Relaxed structures from a DFT study of an adlayer of CH on Al-terminated Al3Ta(110)

They can include metastable forms and reference structures, such as a clean host or a free molecule. Learned potentials proposed many of the starting structures, and made any amorphous part.

A slab (Al66CHTa18), relaxed in rev-vdW-DF2 with the first 48 atoms held:
86
Lattice="10.8783 0 0 -2.7196 12.8247 0 0 0 25" pbc="T T F"
Al 1.36 2.138 6
Al 4.079 2.138 6
Al 6.799 2.138 6
Al 9.518 2.138 6
Al -1.36 6.412 6
Al 1.36 6.412 6
Al 4.079 6.412 6
Al 6.799 6.412 6
Al -1.36 10.687 6
Al 1.36 10.687 6
Al 4.079 10.687 6
Al 6.799 10.687 6
Al 0 0 7.36
Ta 2.72 0 7.36
Al 5.439 0 7.36
Ta 8.159 0 7.36
Ta 0 4.275 7.36
Al 2.72 4.275 7.36
Ta 5.439 4.275 7.36
Al 8.159 4.275 7.36
Al 0 8.55 7.36
Ta 2.72 8.55 7.36
Al 5.439 8.55 7.36
Ta 8.159 8.55 7.36
Al 1.36 2.138 8.72
Al 4.079 2.138 8.72
Al 6.799 2.138 8.72
Al 9.518 2.138 8.72
Al -1.36 6.412 8.72
Al 1.36 6.412 8.72
Al 4.079 6.412 8.72
Al 6.799 6.412 8.72
Al -1.36 10.687 8.72
Al 1.36 10.687 8.72
Al 4.079 10.687 8.72
Al 6.799 10.687 8.72
Ta 0 0 10.079
Al 2.72 0 10.079
Ta 5.439 0 10.079
Al 8.159 0 10.079
Al 0 4.275 10.079
Ta 2.72 4.275 10.079
Al 5.439 4.275 10.079
Ta 8.159 4.275 10.079
Ta 0 8.55 10.079
Al 2.72 8.55 10.079
Ta 5.439 8.55 10.079
Al 8.159 8.55 10.079
Al 1.361 2.139 11.407
Al 4.079 2.146 11.416
Al 6.798 2.145 11.416
Al 9.518 2.137 11.408
Al 1.364 6.417 11.4
Al 9.514 6.417 11.399
Al -1.359 10.692 11.412
Al 1.358 10.691 11.41
Al 4.076 10.687 11.409
Al 6.802 10.688 11.409
Al 4.084 6.4 11.475
Al 6.793 6.4 11.476
Ta 2.718 0.01 12.783
Ta -0.003 4.265 12.772
Ta 2.713 8.558 12.78
Ta 8.165 8.554 12.781
Ta 5.438 12.819 12.793
Ta 5.439 4.317 12.895
Al 5.439 8.573 12.928
Al 5.436 0.014 12.998
Al 2.697 4.292 12.965
Al 8.178 4.287 12.967
Al 0 8.558 13.001
Al -2.718 12.822 12.993
Al 1.362 2.135 14.046
Al 9.513 2.132 14.046
Al -1.316 6.411 14.04
Al 1.315 6.413 14.041
Al 1.357 10.694 14.048
Al 4.078 2.146 14.059
Al 6.798 2.143 14.062
Al -1.36 10.689 14.051
Al 4.067 10.7 14.057
Al 6.809 10.694 14.061
Al 3.955 6.536 14.201
Al 6.921 6.534 14.2
C 5.438 5.486 14.854
H 5.438 5 15.834

A slab (Al66CHTa18), relaxed in rev-vdW-DF2 with the first 48 atoms held:
86
Lattice="10.8783 0 0 -2.7196 12.8247 0 0 0 25" pbc="T T F"
Al 1.36 2.138 6
Al 4.079 2.138 6
Al 6.799 2.138 6
Al 9.518 2.138 6
Al -1.36 6.412 6
Al 1.36 6.412 6
Al 4.079 6.412 6
Al 6.799 6.412 6
Al -1.36 10.687 6
Al 1.36 10.687 6
Al 4.079 10.687 6
Al 6.799 10.687 6
Al 0 0 7.36
Ta 2.72 0 7.36
Al 5.439 0 7.36
Ta 8.159 0 7.36
Ta 0 4.275 7.36
Al 2.72 4.275 7.36
Ta 5.439 4.275 7.36
Al 8.159 4.275 7.36
Al 0 8.55 7.36
Ta 2.72 8.55 7.36
Al 5.439 8.55 7.36
Ta 8.159 8.55 7.36
Al 1.36 2.138 8.72
Al 4.079 2.138 8.72
Al 6.799 2.138 8.72
Al 9.518 2.138 8.72
Al -1.36 6.412 8.72
Al 1.36 6.412 8.72
Al 4.079 6.412 8.72
Al 6.799 6.412 8.72
Al -1.36 10.687 8.72
Al 1.36 10.687 8.72
Al 4.079 10.687 8.72
Al 6.799 10.687 8.72
Ta 0 0 10.079
Al 2.72 0 10.079
Ta 5.439 0 10.079
Al 8.159 0 10.079
Al 0 4.275 10.079
Ta 2.72 4.275 10.079
Al 5.439 4.275 10.079
Ta 8.159 4.275 10.079
Ta 0 8.55 10.079
Al 2.72 8.55 10.079
Ta 5.439 8.55 10.079
Al 8.159 8.55 10.079
Al 1.35 2.144 11.408
Al 4.063 2.144 11.401
Al 6.806 2.14 11.413
Al 9.526 2.133 11.426
Al 1.355 6.419 11.415
Al 4.07 6.413 11.419
Al 6.789 6.405 11.413
Al 9.514 6.412 11.41
Al -1.368 10.68 11.409
Al 1.344 10.684 11.401
Al 4.088 10.686 11.413
Al 6.808 10.688 11.424
Ta 2.635 0.002 12.769
Ta 5.425 4.237 12.807
Ta -0.001 4.29 12.777
Ta 8.154 8.527 12.777
Ta 2.707 8.595 12.806
Ta 5.449 12.822 12.847
Al 5.252 0.002 12.856
Al 10.852 -0.001 13.035
Al 2.703 4.3 13.001
Al 8.168 4.288 12.981
Al -0.016 8.536 12.996
Al 5.447 8.524 12.985
Al 1.321 2.148 14.049
Al 4.004 2.158 14.044
Al -1.4 10.678 14.05
Al 1.284 10.674 14.045
Al 6.824 2.131 14.112
Al 9.528 2.19 14.086
Al -1.359 6.407 14.055
Al 1.365 6.429 14.062
Al 4.07 6.415 14.073
Al 6.785 6.398 14.065
Al 6.81 10.628 14.084
Al 4.105 10.692 14.104
C 3.883 12.823 14.309
H 3.634 12.821 15.382

A slab (Al66C3H3Ta18), relaxed in rev-vdW-DF2 with the first 48 atoms held:
90
Lattice="10.8783 0 0 -2.7196 12.8247 0 0 0 25" pbc="T T F"
Al 1.36 2.138 6
Al 4.079 2.138 6
Al 6.799 2.138 6
Al 9.518 2.138 6
Al -1.36 6.412 6
Al 1.36 6.412 6
Al 4.079 6.412 6
Al 6.799 6.412 6
Al -1.36 10.687 6
Al 1.36 10.687 6
Al 4.079 10.687 6
Al 6.799 10.687 6
Al 0 0 7.36
Ta 2.72 0 7.36
Al 5.439 0 7.36
Ta 8.159 0 7.36
Ta 0 4.275 7.36
Al 2.72 4.275 7.36
Ta 5.439 4.275 7.36
Al 8.159 4.275 7.36
Al 0 8.55 7.36
Ta 2.72 8.55 7.36
Al 5.439 8.55 7.36
Ta 8.159 8.55 7.36
Al 1.36 2.138 8.72
Al 4.079 2.138 8.72
Al 6.799 2.138 8.72
Al 9.518 2.138 8.72
Al -1.36 6.412 8.72
Al 1.36 6.412 8.72
Al 4.079 6.412 8.72
Al 6.799 6.412 8.72
Al -1.36 10.687 8.72
Al 1.36 10.687 8.72
Al 4.079 10.687 8.72
Al 6.799 10.687 8.72
Ta 0 0 10.079
Al 2.72 0 10.079
Ta 5.439 0 10.079
Al 8.159 0 10.079
Al 0 4.275 10.079
Ta 2.72 4.275 10.079
Al 5.439 4.275 10.079
Ta 8.159 4.275 10.079
Ta 0 8.55 10.079
Al 2.72 8.55 10.079
Ta 5.439 8.55 10.079
Al 8.159 8.55 10.079
Al 4.075 2.144 11.406
Al 6.798 2.144 11.405
Al 1.36 6.41 11.405
Al 9.514 6.418 11.411
Al 1.358 10.692 11.397
Al 4.082 10.689 11.394
Al 9.521 2.147 11.464
Al 1.356 2.151 11.463
Al 4.086 6.404 11.461
Al 6.792 6.413 11.472
Al -1.362 10.677 11.468
Al 6.805 10.679 11.467
Ta 2.731 0.009 12.766
Ta 8.143 -0.001 12.77
Ta 2.716 8.542 12.759
Ta -0.003 4.221 12.893
Al 2.714 4.274 12.923
Ta 5.436 4.337 12.898
Al 8.155 4.293 12.928
Al 5.422 8.593 12.9
Ta 8.161 8.598 12.87
Al -2.717 12.813 12.86
Al 5.435 0.011 12.986
Al 0.019 8.569 12.963
Al 1.398 10.689 14.035
Al 4.021 10.702 14.044
Al 4.114 2.134 14.052
Al 6.753 2.141 14.051
Al -1.33 6.422 14.062
Al 1.307 6.418 14.053
Al 1.484 1.996 14.207
Al 9.377 1.983 14.213
Al 3.945 6.561 14.197
Al 6.906 6.566 14.206
Al -1.231 10.79 14.193
Al 6.667 10.829 14.221
C -0.015 3.071 14.815
C 5.423 5.462 14.813
C 8.144 9.79 14.868
H -0.022 3.552 15.8
H 5.417 4.999 15.806
H 8.159 9.303 15.849

A slab (Al66C3H3Ta18), relaxed in rev-vdW-DF2 with the first 48 atoms held:
90
Lattice="10.8783 0 0 -2.7196 12.8247 0 0 0 25" pbc="T T F"
Al 1.36 2.138 6
Al 4.079 2.138 6
Al 6.799 2.138 6
Al 9.518 2.138 6
Al -1.36 6.412 6
Al 1.36 6.412 6
Al 4.079 6.412 6
Al 6.799 6.412 6
Al -1.36 10.687 6
Al 1.36 10.687 6
Al 4.079 10.687 6
Al 6.799 10.687 6
Al 0 0 7.36
Ta 2.72 0 7.36
Al 5.439 0 7.36
Ta 8.159 0 7.36
Ta 0 4.275 7.36
Al 2.72 4.275 7.36
Ta 5.439 4.275 7.36
Al 8.159 4.275 7.36
Al 0 8.55 7.36
Ta 2.72 8.55 7.36
Al 5.439 8.55 7.36
Ta 8.159 8.55 7.36
Al 1.36 2.138 8.72
Al 4.079 2.138 8.72
Al 6.799 2.138 8.72
Al 9.518 2.138 8.72
Al -1.36 6.412 8.72
Al 1.36 6.412 8.72
Al 4.079 6.412 8.72
Al 6.799 6.412 8.72
Al -1.36 10.687 8.72
Al 1.36 10.687 8.72
Al 4.079 10.687 8.72
Al 6.799 10.687 8.72
Ta 0 0 10.079
Al 2.72 0 10.079
Ta 5.439 0 10.079
Al 8.159 0 10.079
Al 0 4.275 10.079
Ta 2.72 4.275 10.079
Al 5.439 4.275 10.079
Ta 8.159 4.275 10.079
Ta 0 8.55 10.079
Al 2.72 8.55 10.079
Ta 5.439 8.55 10.079
Al 8.159 8.55 10.079
Al 4.074 2.145 11.405
Al 6.808 2.142 11.406
Al -1.36 6.412 11.403
Al 1.365 6.419 11.408
Al -1.353 10.692 11.398
Al 6.793 10.688 11.396
Al 1.355 2.153 11.461
Al 9.528 2.152 11.464
Al 4.087 6.409 11.473
Al 6.792 6.403 11.466
Al 1.367 10.675 11.465
Al 4.072 10.678 11.467
Ta 2.722 0.011 12.767
Ta 8.164 8.547 12.758
Ta 5.444 12.823 12.773
Al 5.439 0.025 12.924
Ta 0.003 4.233 12.89
Al 2.725 4.295 12.923
Ta 5.442 4.324 12.904
Al 8.164 4.276 12.925
Ta 2.719 8.594 12.871
Al 5.458 8.588 12.898
Al -2.714 12.796 12.923
Al -0.019 8.572 12.958
Al -1.392 10.672 14.05
Al 4.12 2.141 14.063
Al 6.771 2.137 14.068
Al -1.309 6.418 14.052
Al 1.333 6.426 14.056
Al 6.854 10.684 14.06
Al 1.49 1.988 14.197
Al 9.4 2.001 14.192
Al 3.977 6.562 14.21
Al 6.936 6.561 14.201
Al 1.238 10.795 14.179
Al 4.209 10.833 14.209
C 0.012 3.097 14.801
C 5.461 5.466 14.822
C 2.738 9.763 14.839
H 0.02 3.551 15.798
H 5.465 4.994 15.81
H 2.724 9.306 15.834

A slab (Al66C3H3Ta18), relaxed in rev-vdW-DF2 with the first 48 atoms held:
90
Lattice="10.8783 0 0 -2.7196 12.8247 0 0 0 25" pbc="T T F"
Al 1.36 2.138 6
Al 4.079 2.138 6
Al 6.799 2.138 6
Al 9.518 2.138 6
Al -1.36 6.412 6
Al 1.36 6.412 6
Al 4.079 6.412 6
Al 6.799 6.412 6
Al -1.36 10.687 6
Al 1.36 10.687 6
Al 4.079 10.687 6
Al 6.799 10.687 6
Al 0 0 7.36
Ta 2.72 0 7.36
Al 5.439 0 7.36
Ta 8.159 0 7.36
Ta 0 4.275 7.36
Al 2.72 4.275 7.36
Ta 5.439 4.275 7.36
Al 8.159 4.275 7.36
Al 0 8.55 7.36
Ta 2.72 8.55 7.36
Al 5.439 8.55 7.36
Ta 8.159 8.55 7.36
Al 1.36 2.138 8.72
Al 4.079 2.138 8.72
Al 6.799 2.138 8.72
Al 9.518 2.138 8.72
Al -1.36 6.412 8.72
Al 1.36 6.412 8.72
Al 4.079 6.412 8.72
Al 6.799 6.412 8.72
Al -1.36 10.687 8.72
Al 1.36 10.687 8.72
Al 4.079 10.687 8.72
Al 6.799 10.687 8.72
Ta 0 0 10.079
Al 2.72 0 10.079
Ta 5.439 0 10.079
Al 8.159 0 10.079
Al 0 4.275 10.079
Ta 2.72 4.275 10.079
Al 5.439 4.275 10.079
Ta 8.159 4.275 10.079
Ta 0 8.55 10.079
Al 2.72 8.55 10.079
Ta 5.439 8.55 10.079
Al 8.159 8.55 10.079
Al 9.519 2.142 11.392
Al 6.794 2.154 11.402
Al -1.364 6.429 11.402
Al 1.36 6.417 11.392
Al 1.355 10.704 11.402
Al 4.08 10.691 11.392
Al 1.37 2.134 11.462
Al 4.073 2.139 11.48
Al 4.089 6.409 11.463
Al 6.792 6.414 11.48
Al -1.367 10.689 11.48
Al 6.809 10.684 11.463
Ta -0.009 4.272 12.768
Ta 2.711 8.547 12.768
Ta 5.43 12.822 12.768
Al 10.86 0.033 12.896
Ta 2.721 0.063 12.885
Al 2.701 4.307 12.896
Ta 5.441 4.338 12.885
Al 5.421 8.582 12.896
Ta 8.16 8.613 12.884
Al 5.453 0.044 12.96
Al 8.172 4.319 12.96
Al 0.014 8.594 12.96
Al 6.824 2.15 14.046
Al 9.445 2.153 14.047
Al -1.335 6.425 14.046
Al 1.286 6.428 14.046
Al 1.385 10.7 14.046
Al 4.006 10.703 14.047
Al 4.181 2.247 14.199
Al 1.228 2.29 14.21
Al 6.901 6.52 14.197
Al 3.947 6.568 14.212
Al -1.258 10.796 14.198
Al 6.667 10.841 14.211
C 2.682 1.212 14.858
C 5.4 5.487 14.858
C 8.12 9.761 14.858
H 2.675 0.746 15.85
H 5.395 5.022 15.85
H 8.114 9.296 15.85

A slab (Al66C3H3Ta18), relaxed in rev-vdW-DF2 with the first 48 atoms held:
90
Lattice="10.8783 0 0 -2.7196 12.8247 0 0 0 25" pbc="T T F"
Al 1.36 2.138 6
Al 4.079 2.138 6
Al 6.799 2.138 6
Al 9.518 2.138 6
Al -1.36 6.412 6
Al 1.36 6.412 6
Al 4.079 6.412 6
Al 6.799 6.412 6
Al -1.36 10.687 6
Al 1.36 10.687 6
Al 4.079 10.687 6
Al 6.799 10.687 6
Al 0 0 7.36
Ta 2.72 0 7.36
Al 5.439 0 7.36
Ta 8.159 0 7.36
Ta 0 4.275 7.36
Al 2.72 4.275 7.36
Ta 5.439 4.275 7.36
Al 8.159 4.275 7.36
Al 0 8.55 7.36
Ta 2.72 8.55 7.36
Al 5.439 8.55 7.36
Ta 8.159 8.55 7.36
Al 1.36 2.138 8.72
Al 4.079 2.138 8.72
Al 6.799 2.138 8.72
Al 9.518 2.138 8.72
Al -1.36 6.412 8.72
Al 1.36 6.412 8.72
Al 4.079 6.412 8.72
Al 6.799 6.412 8.72
Al -1.36 10.687 8.72
Al 1.36 10.687 8.72
Al 4.079 10.687 8.72
Al 6.799 10.687 8.72
Ta 0 0 10.079
Al 2.72 0 10.079
Ta 5.439 0 10.079
Al 8.159 0 10.079
Al 0 4.275 10.079
Ta 2.72 4.275 10.079
Al 5.439 4.275 10.079
Ta 8.159 4.275 10.079
Ta 0 8.55 10.079
Al 2.72 8.55 10.079
Ta 5.439 8.55 10.079
Al 8.159 8.55 10.079
Al 1.359 2.137 11.418
Al 4.08 2.135 11.416
Al 6.799 2.143 11.406
Al 9.52 2.145 11.408
Al 1.361 6.404 11.45
Al 4.085 6.4 11.448
Al 4.074 10.69 11.399
Al 6.806 10.69 11.4
Al 6.794 6.401 11.451
Al 9.518 6.403 11.451
Al -1.356 10.705 11.47
Al 1.357 10.705 11.468
Ta 8.162 0.024 12.762
Ta 2.729 8.543 12.77
Ta 8.152 8.544 12.773
Ta 0 4.319 12.902
Al 2.719 4.265 12.911
Ta 5.439 4.304 12.895
Al 8.159 4.289 12.904
Al 0.001 8.57 12.857
Al 5.44 8.588 12.917
Ta 0.002 12.789 12.89
Al 2.742 12.801 12.955
Al 8.14 12.807 12.958
Al 1.362 2.119 14.071
Al 4.078 2.117 14.066
Al 6.801 2.125 14.05
Al 9.523 2.127 14.054
Al 4.127 10.704 14.054
Al 6.755 10.705 14.053
Al 4.026 6.55 14.162
Al 9.452 6.547 14.185
Al 1.432 6.556 14.182
Al 6.853 6.553 14.17
Al -1.503 10.581 14.206
Al 1.505 10.583 14.202
C 5.439 5.4 14.829
C 0.008 5.437 14.85
C 0 11.583 14.863
H 0.022 4.975 15.842
H 5.429 4.966 15.833
H 0.003 12.071 15.843

A slab (Al66C6H6Ta18), relaxed in rev-vdW-DF2 with the first 48 atoms held:
96
Lattice="10.8783 0 0 -2.7196 12.8247 0 0 0 25" pbc="T T F"
Al 1.36 2.138 6
Al 4.079 2.138 6
Al 6.799 2.138 6
Al 9.518 2.138 6
Al -1.36 6.412 6
Al 1.36 6.412 6
Al 4.079 6.412 6
Al 6.799 6.412 6
Al -1.36 10.687 6
Al 1.36 10.687 6
Al 4.079 10.687 6
Al 6.799 10.687 6
Al 0 0 7.36
Ta 2.72 0 7.36
Al 5.439 0 7.36
Ta 8.159 0 7.36
Ta 0 4.275 7.36
Al 2.72 4.275 7.36
Ta 5.439 4.275 7.36
Al 8.159 4.275 7.36
Al 0 8.55 7.36
Ta 2.72 8.55 7.36
Al 5.439 8.55 7.36
Ta 8.159 8.55 7.36
Al 1.36 2.138 8.72
Al 4.079 2.138 8.72
Al 6.799 2.138 8.72
Al 9.518 2.138 8.72
Al -1.36 6.412 8.72
Al 1.36 6.412 8.72
Al 4.079 6.412 8.72
Al 6.799 6.412 8.72
Al -1.36 10.687 8.72
Al 1.36 10.687 8.72
Al 4.079 10.687 8.72
Al 6.799 10.687 8.72
Ta 0 0 10.079
Al 2.72 0 10.079
Ta 5.439 0 10.079
Al 8.159 0 10.079
Al 0 4.275 10.079
Ta 2.72 4.275 10.079
Al 5.439 4.275 10.079
Ta 8.159 4.275 10.079
Ta 0 8.55 10.079
Al 2.72 8.55 10.079
Ta 5.439 8.55 10.079
Al 8.159 8.55 10.079
Al 1.368 2.152 11.453
Al 4.074 2.153 11.454
Al 6.807 2.152 11.453
Al 9.513 2.153 11.454
Al -1.352 6.427 11.453
Al 1.354 6.428 11.454
Al 4.087 6.427 11.453
Al 6.793 6.428 11.454
Al -1.365 10.703 11.454
Al 1.368 10.702 11.453
Al 4.074 10.702 11.454
Al 6.807 10.702 11.453
Al 0.001 0.061 12.865
Ta 2.722 0.056 12.863
Al 5.441 0.061 12.866
Ta 8.161 0.056 12.863
Ta 0.003 4.331 12.863
Al 2.721 4.336 12.865
Ta 5.442 4.331 12.863
Al 8.16 4.336 12.866
Al 0.002 8.611 12.866
Ta 2.722 8.606 12.863
Al 5.441 8.611 12.866
Ta 8.162 8.606 12.863
Al 1.312 2.278 14.186
Al 4.13 2.274 14.185
Al 6.751 2.277 14.186
Al 9.569 2.275 14.185
Al 6.849 6.549 14.185
Al 1.41 6.55 14.185
Al 4.032 6.553 14.186
Al 9.471 6.552 14.186
Al -1.31 10.825 14.185
Al 1.312 10.826 14.186
Al 4.13 10.825 14.185
Al 6.752 10.827 14.185
C 2.72 1.151 14.871
C 8.16 1.151 14.871
C 0.001 5.426 14.871
C 5.44 5.425 14.87
C 2.721 9.701 14.871
C 8.16 9.7 14.87
H 2.717 0.705 15.87
H 8.157 0.705 15.87
H -0.002 4.98 15.87
H 5.437 4.979 15.87
H 2.718 9.255 15.87
H 8.157 9.254 15.87

A slab (Al66C6H6Ta18), relaxed in rev-vdW-DF2 with the first 48 atoms held:
96
Lattice="10.8783 0 0 -2.7196 12.8247 0 0 0 25" pbc="T T F"
Al 1.36 2.138 6
Al 4.079 2.138 6
Al 6.799 2.138 6
Al 9.518 2.138 6
Al -1.36 6.412 6
Al 1.36 6.412 6
Al 4.079 6.412 6
Al 6.799 6.412 6
Al -1.36 10.687 6
Al 1.36 10.687 6
Al 4.079 10.687 6
Al 6.799 10.687 6
Al 0 0 7.36
Ta 2.72 0 7.36
Al 5.439 0 7.36
Ta 8.159 0 7.36
Ta 0 4.275 7.36
Al 2.72 4.275 7.36
Ta 5.439 4.275 7.36
Al 8.159 4.275 7.36
Al 0 8.55 7.36
Ta 2.72 8.55 7.36
Al 5.439 8.55 7.36
Ta 8.159 8.55 7.36
Al 1.36 2.138 8.72
Al 4.079 2.138 8.72
Al 6.799 2.138 8.72
Al 9.518 2.138 8.72
Al -1.36 6.412 8.72
Al 1.36 6.412 8.72
Al 4.079 6.412 8.72
Al 6.799 6.412 8.72
Al -1.36 10.687 8.72
Al 1.36 10.687 8.72
Al 4.079 10.687 8.72
Al 6.799 10.687 8.72
Ta 0 0 10.079
Al 2.72 0 10.079
Ta 5.439 0 10.079
Al 8.159 0 10.079
Al 0 4.275 10.079
Ta 2.72 4.275 10.079
Al 5.439 4.275 10.079
Ta 8.159 4.275 10.079
Ta 0 8.55 10.079
Al 2.72 8.55 10.079
Ta 5.439 8.55 10.079
Al 8.159 8.55 10.079
Al 6.808 2.147 11.419
Al 9.513 2.137 11.398
Al 6.804 6.407 11.406
Al 1.357 10.691 11.397
Al 1.346 2.113 11.462
Al 4.088 2.117 11.458
Al 1.337 6.423 11.487
Al 4.08 6.436 11.454
Al 9.508 6.409 11.452
Al -1.368 10.696 11.458
Al 4.081 10.695 11.456
Al 6.8 10.694 11.478
Al 2.564 4.251 12.778
Ta 5.407 4.281 12.804
Al 0.003 0.033 12.885
Al 5.445 0.01 12.894
Ta 2.721 0.079 12.871
Ta -0.095 4.311 12.882
Al 8.083 4.269 12.949
Ta 2.703 8.499 12.887
Al 5.439 8.538 12.855
Al -0.007 8.571 12.869
Ta 8.159 8.605 12.854
Ta 5.442 12.773 12.865
Al 9.452 2.138 14.05
Al 1.355 10.715 14.05
Al 6.831 2.088 14.105
Al 6.811 6.441 14.08
Al 1.193 2.203 14.203
Al 1.319 6.463 14.247
Al 9.387 6.534 14.159
Al 3.947 10.552 14.191
Al 6.808 10.667 14.234
Al -1.234 10.858 14.208
Al 4.264 2.203 14.327
C 3.858 4.291 14.286
Al 4.3 6.333 14.36
C 2.707 1.174 14.847
C -0.127 5.311 14.832
C 8.312 9.588 14.825
C 5.316 11.765 14.823
C 2.842 7.494 14.864
H 3.484 4.259 15.323
H 2.684 0.667 15.818
H 8.333 9.155 15.832
H 5.337 12.203 15.826
H -0.14 4.907 15.85
H 2.79 7.955 15.857

A slab (Al66C6H6Ta18), relaxed in rev-vdW-DF2 with the first 48 atoms held:
96
Lattice="10.8783 0 0 -2.7196 12.8247 0 0 0 25" pbc="T T F"
Al 1.36 2.138 6
Al 4.079 2.138 6
Al 6.799 2.138 6
Al 9.518 2.138 6
Al -1.36 6.412 6
Al 1.36 6.412 6
Al 4.079 6.412 6
Al 6.799 6.412 6
Al -1.36 10.687 6
Al 1.36 10.687 6
Al 4.079 10.687 6
Al 6.799 10.687 6
Al 0 0 7.36
Ta 2.72 0 7.36
Al 5.439 0 7.36
Ta 8.159 0 7.36
Ta 0 4.275 7.36
Al 2.72 4.275 7.36
Ta 5.439 4.275 7.36
Al 8.159 4.275 7.36
Al 0 8.55 7.36
Ta 2.72 8.55 7.36
Al 5.439 8.55 7.36
Ta 8.159 8.55 7.36
Al 1.36 2.138 8.72
Al 4.079 2.138 8.72
Al 6.799 2.138 8.72
Al 9.518 2.138 8.72
Al -1.36 6.412 8.72
Al 1.36 6.412 8.72
Al 4.079 6.412 8.72
Al 6.799 6.412 8.72
Al -1.36 10.687 8.72
Al 1.36 10.687 8.72
Al 4.079 10.687 8.72
Al 6.799 10.687 8.72
Ta 0 0 10.079
Al 2.72 0 10.079
Ta 5.439 0 10.079
Al 8.159 0 10.079
Al 0 4.275 10.079
Ta 2.72 4.275 10.079
Al 5.439 4.275 10.079
Ta 8.159 4.275 10.079
Ta 0 8.55 10.079
Al 2.72 8.55 10.079
Ta 5.439 8.55 10.079
Al 8.159 8.55 10.079
Al 6.801 2.16 11.395
Al 9.515 2.159 11.394
Al -1.359 6.411 11.45
Al 1.361 6.407 11.446
Al -1.359 10.695 11.448
Al 1.359 10.695 11.449
Al 1.369 2.151 11.466
Al 4.072 2.151 11.467
Al 4.082 6.41 11.45
Al 6.794 6.412 11.456
Al 4.075 10.702 11.481
Al 6.805 10.703 11.483
Al -0.005 8.516 12.82
Al 5.443 8.548 12.84
Al -0.001 0.089 12.854
Ta 2.719 0.064 12.854
Al 5.441 0.083 12.858
Ta -0.005 4.314 12.857
Al 2.718 4.308 12.879
Ta 5.442 4.319 12.852
Al 8.158 4.332 12.917
Ta 2.699 8.579 12.875
Ta 8.182 8.593 12.88
Ta 5.44 12.807 12.905
Al 6.836 2.183 14.057
Al 9.476 2.184 14.056
Al 1.263 2.273 14.211
Al 4.178 2.272 14.21
Al 1.409 6.537 14.194
Al 4.015 6.517 14.188
Al 6.868 6.467 14.168
Al 9.454 6.485 14.171
Al 4.06 10.602 14.241
Al -1.302 10.884 14.168
Al 1.306 10.889 14.176
Al 6.807 10.59 14.252
C 5.44 11.828 14.839
C 2.72 1.18 14.862
C 0.016 5.425 14.882
C 5.418 5.421 14.883
C 2.537 9.589 14.874
C 8.34 9.587 14.868
H 2.719 0.716 15.854
H 5.42 4.948 15.869
H 0.014 4.951 15.868
H 2.52 9.174 15.887
H 8.376 9.165 15.878
H 5.434 12.23 15.857

A slab (Al66C6H6Ta18), relaxed in rev-vdW-DF2 with the first 48 atoms held:
96
Lattice="10.8783 0 0 -2.7196 12.8247 0 0 0 25" pbc="T T F"
Al 1.36 2.138 6
Al 4.079 2.138 6
Al 6.799 2.138 6
Al 9.518 2.138 6
Al -1.36 6.412 6
Al 1.36 6.412 6
Al 4.079 6.412 6
Al 6.799 6.412 6
Al -1.36 10.687 6
Al 1.36 10.687 6
Al 4.079 10.687 6
Al 6.799 10.687 6
Al 0 0 7.36
Ta 2.72 0 7.36
Al 5.439 0 7.36
Ta 8.159 0 7.36
Ta 0 4.275 7.36
Al 2.72 4.275 7.36
Ta 5.439 4.275 7.36
Al 8.159 4.275 7.36
Al 0 8.55 7.36
Ta 2.72 8.55 7.36
Al 5.439 8.55 7.36
Ta 8.159 8.55 7.36
Al 1.36 2.138 8.72
Al 4.079 2.138 8.72
Al 6.799 2.138 8.72
Al 9.518 2.138 8.72
Al -1.36 6.412 8.72
Al 1.36 6.412 8.72
Al 4.079 6.412 8.72
Al 6.799 6.412 8.72
Al -1.36 10.687 8.72
Al 1.36 10.687 8.72
Al 4.079 10.687 8.72
Al 6.799 10.687 8.72
Ta 0 0 10.079
Al 2.72 0 10.079
Ta 5.439 0 10.079
Al 8.159 0 10.079
Al 0 4.275 10.079
Ta 2.72 4.275 10.079
Al 5.439 4.275 10.079
Ta 8.159 4.275 10.079
Ta 0 8.55 10.079
Al 2.72 8.55 10.079
Ta 5.439 8.55 10.079
Al 8.159 8.55 10.079
Al 6.799 2.137 11.383
Al -1.36 6.412 11.383
Al 1.36 10.688 11.383
Al 1.36 2.137 11.483
Al 4.075 2.125 11.465
Al 9.524 2.15 11.465
Al 1.365 6.425 11.465
Al 4.079 6.412 11.484
Al 6.794 6.401 11.464
Al -1.365 10.675 11.465
Al 4.085 10.699 11.464
Al 6.799 10.687 11.483
Al 0 -0.001 12.848
Al 2.719 4.276 12.849
Al 5.439 8.549 12.849
Ta 2.731 0.044 12.876
Al 5.439 0 12.883
Ta -0.012 4.23 12.876
Ta 5.45 4.319 12.876
Al 8.159 4.275 12.883
Al 0 8.55 12.883
Ta 2.708 8.506 12.876
Ta 8.17 8.594 12.876
Ta 5.428 12.78 12.877
Al 6.799 2.138 14.021
Al -1.36 6.412 14.022
Al 1.36 10.687 14.021
Al 9.382 2.028 14.2
Al 4.216 2.247 14.201
Al 1.224 6.305 14.199
Al 6.936 6.52 14.2
Al 3.943 10.579 14.2
Al -1.224 10.796 14.2
Al 1.359 2.137 14.252
Al 4.079 6.412 14.254
Al 6.798 10.687 14.253
C 2.846 1.06 14.858
C -0.127 3.215 14.858
C 5.566 5.335 14.859
C 2.593 7.489 14.86
C 8.285 9.61 14.858
C 5.312 11.765 14.86
H 2.81 0.62 15.861
H -0.09 3.654 15.861
H 5.53 4.895 15.862
H 2.628 7.929 15.862
H 8.25 9.171 15.861
H 5.349 12.204 15.862
